Relaxed structures from a DFT study of Cl on O's site in amorphous In-Ga oxide (In:Ga = 3:1)

They can include metastable forms and reference structures, such as a clean host or a free molecule. Learned potentials proposed many of the starting structures, and made any amorphous part.

A periodic cell (Ga18In54O108), relaxed in r2SCAN:
180
Lattice="13.2593 0 0 0 13.2593 0 0 0 13.2593" pbc="T T T"
O 9.826 12.379 0.145
O 7.09 8.954 0.244
In 5.114 10.322 0.152
In 4.632 1.188 0.386
In 3.558 6.963 0.407
In 8.58 10.556 0.506
O 1.472 2.357 0.588
Ga 5.571 4.382 0.551
O 0.106 4.766 0.646
O 0.28 13.187 0.597
O 11.446 6.82 0.681
Ga 1.824 4.149 0.886
O 10.491 9.722 0.91
In 11.724 11.644 0.908
O 5.396 6.146 0.972
Ga 1.608 11.851 1.085
O 7.231 3.853 1.237
O 10.197 4.424 1.152
O 8.748 6.607 1.211
O 3.135 13.254 1.197
O 11.692 1.889 1.275
O 4.531 3.071 1.362
O 0.182 10.594 1.459
O 6.18 0.558 1.616
In 6.859 7.352 1.736
O 8.833 1.069 1.904
In 0.288 1.481 2.099
O 4.752 10.773 2.123
Ga 8.554 4.878 2.177
In 12.019 5.298 2.186
In 10.59 8.132 2.185
O 3.257 7.552 2.404
O 2.361 4.782 2.534
O 7.976 11.131 2.456
In 7.125 2.147 2.706
In 10.369 2.4 2.724
Ga 2.995 0.092 3.007
O 1.836 11.931 3.023
O 11.141 12.183 2.956
In 6.013 12.264 3.037
Ga 1.958 6.514 3.208
O 0.137 6.587 3.16
O 6.177 8.577 3.234
O 2.354 1.823 3.34
In 9.107 12.778 3.34
In 3.828 3.453 3.381
O 8.746 3.462 3.416
O 12.105 3.576 3.392
In 4.032 9.22 3.38
O 7.607 5.909 3.514
O 10.616 6.423 3.459
In 0.379 10.356 3.524
O 11.878 9.006 3.688
Ga 7.478 9.782 3.738
O 9.049 8.828 3.993
O 13.222 1 4.051
O 7.289 0.489 4.166
O 5.711 2.741 4.212
O 1.951 9.193 4.173
O 4.402 13.127 4.156
O 4.732 5.212 4.28
O 10.324 1.088 4.393
Ga 11.843 13.115 4.547
O 6.659 11.078 4.7
In 8.908 6.868 4.921
In 12.236 7.043 4.89
In 10.705 10.213 4.873
In 6.61 4.674 5.035
Ga 1.568 1.838 5.088
O 2.248 6.605 5.064
O 12.658 11.44 5.069
Ga 12.285 3.562 5.169
O 9.447 11.806 5.204
O 2.587 3.592 5.344
O 4.327 10.032 5.254
Ga 3.419 5.279 5.55
In 3.49 11.915 5.679
In 5.946 1.229 5.763
Ga 1.789 8.34 5.807
O 2.093 0.286 5.897
In 9.274 1.871 6.025
O 12.775 5.188 5.982
O 8.044 3.56 6.106
O 13.231 8.364 6.142
O 0.229 2.549 6.177
O 10.513 6.836 6.2
O 10.895 3.244 6.309
O 7.312 6.373 6.3
In 7.679 11.744 6.381
O 11.739 0.087 6.539
In 0.516 12.442 6.844
O 5.151 12.709 6.778
O 7.698 0.578 6.852
In 5.234 9.322 6.948
O 10.455 9.915 6.917
O 2.027 11.008 6.859
O 7.298 9.731 7.024
O 4.233 5.411 7.147
O 3.077 8.433 7.115
O 5.786 2.719 7.243
In 1.032 4.217 7.273
In 11.028 5.148 7.406
In 10.79 11.911 7.844
In 11.92 1.774 7.891
In 12.074 9.03 7.911
O 9.804 1.604 8.109
Ga 7.026 6.755 8.09
In 7.684 3.582 8.154
O 1.54 5.955 8.221
O 12.755 11.15 8.226
O 2.403 3.053 8.263
In 4.381 3.691 8.318
O 8.74 11.764 8.341
O 5.471 7.772 8.372
In 3.417 6.849 8.472
Ga 4.732 12.369 8.532
O 0.338 0.59 8.565
O 12.543 3.687 8.614
In 8.734 9.53 8.582
In 2.277 9.907 8.606
O 4.505 10.51 8.573
O 9.438 4.633 8.652
O 0.6 8.68 8.79
In 8.231 0.563 9.018
O 6.572 5.172 9.023
O 11.579 6.559 8.952
O 8.413 7.469 9.121
O 3.162 12.9 9.245
In 2.087 1.393 9.464
O 10.667 9.52 9.497
In 0.283 6.878 9.622
O 6.059 13.153 9.598
O 11.184 12.867 9.722
O 7.28 2.366 9.844
O 4.052 5.447 9.973
O 3.039 8.353 10.03
O 4.246 2.635 10.129
In 9.829 6.04 10.111
O 7.064 9.747 10.116
In 13.132 12.075 10.158
In 5.025 8.96 10.35
O 1.616 10.733 10.459
Ga 5.525 1.431 10.7
In 12.863 3.791 10.659
Ga 5.789 5.621 10.666
O 1.483 2.711 11.045
O 0.895 5.43 11.026
In 6.819 11.624 10.975
O 8.352 13.045 10.992
In 2.852 4.226 11.09
O 1.236 0.092 11.208
O 6.147 7.308 11.168
In 3.028 12.137 11.33
In 10.165 12.095 11.324
O 12.954 8.114 11.406
O 4.847 10.905 11.353
In 7.915 8.338 11.537
In 11.154 9.187 11.548
O 12.333 2.05 11.718
O 9.17 10.176 11.719
O 4.196 0.524 11.764
In 7.743 3.331 11.766
O 11.343 4.892 11.755
O 8.662 5.204 11.761
O 9.842 7.473 11.755
In 1.933 9.148 11.917
O 12.017 11.156 11.901
O 5.849 4.333 11.962
Ga 0.675 1.372 12.418
O 6.444 1.668 12.353
O 9.213 2.093 12.433
O 4.108 8.664 12.598
In 13.18 6.481 12.718
In 10.955 3 12.933
O 3.101 4.91 13.025
Ga 9.917 5.962 13.04
O 2.549 10.93 13.047
O 6.9 11.768 13.079
O 1.626 7.56 13.21
In 8.058 0.477 13.252
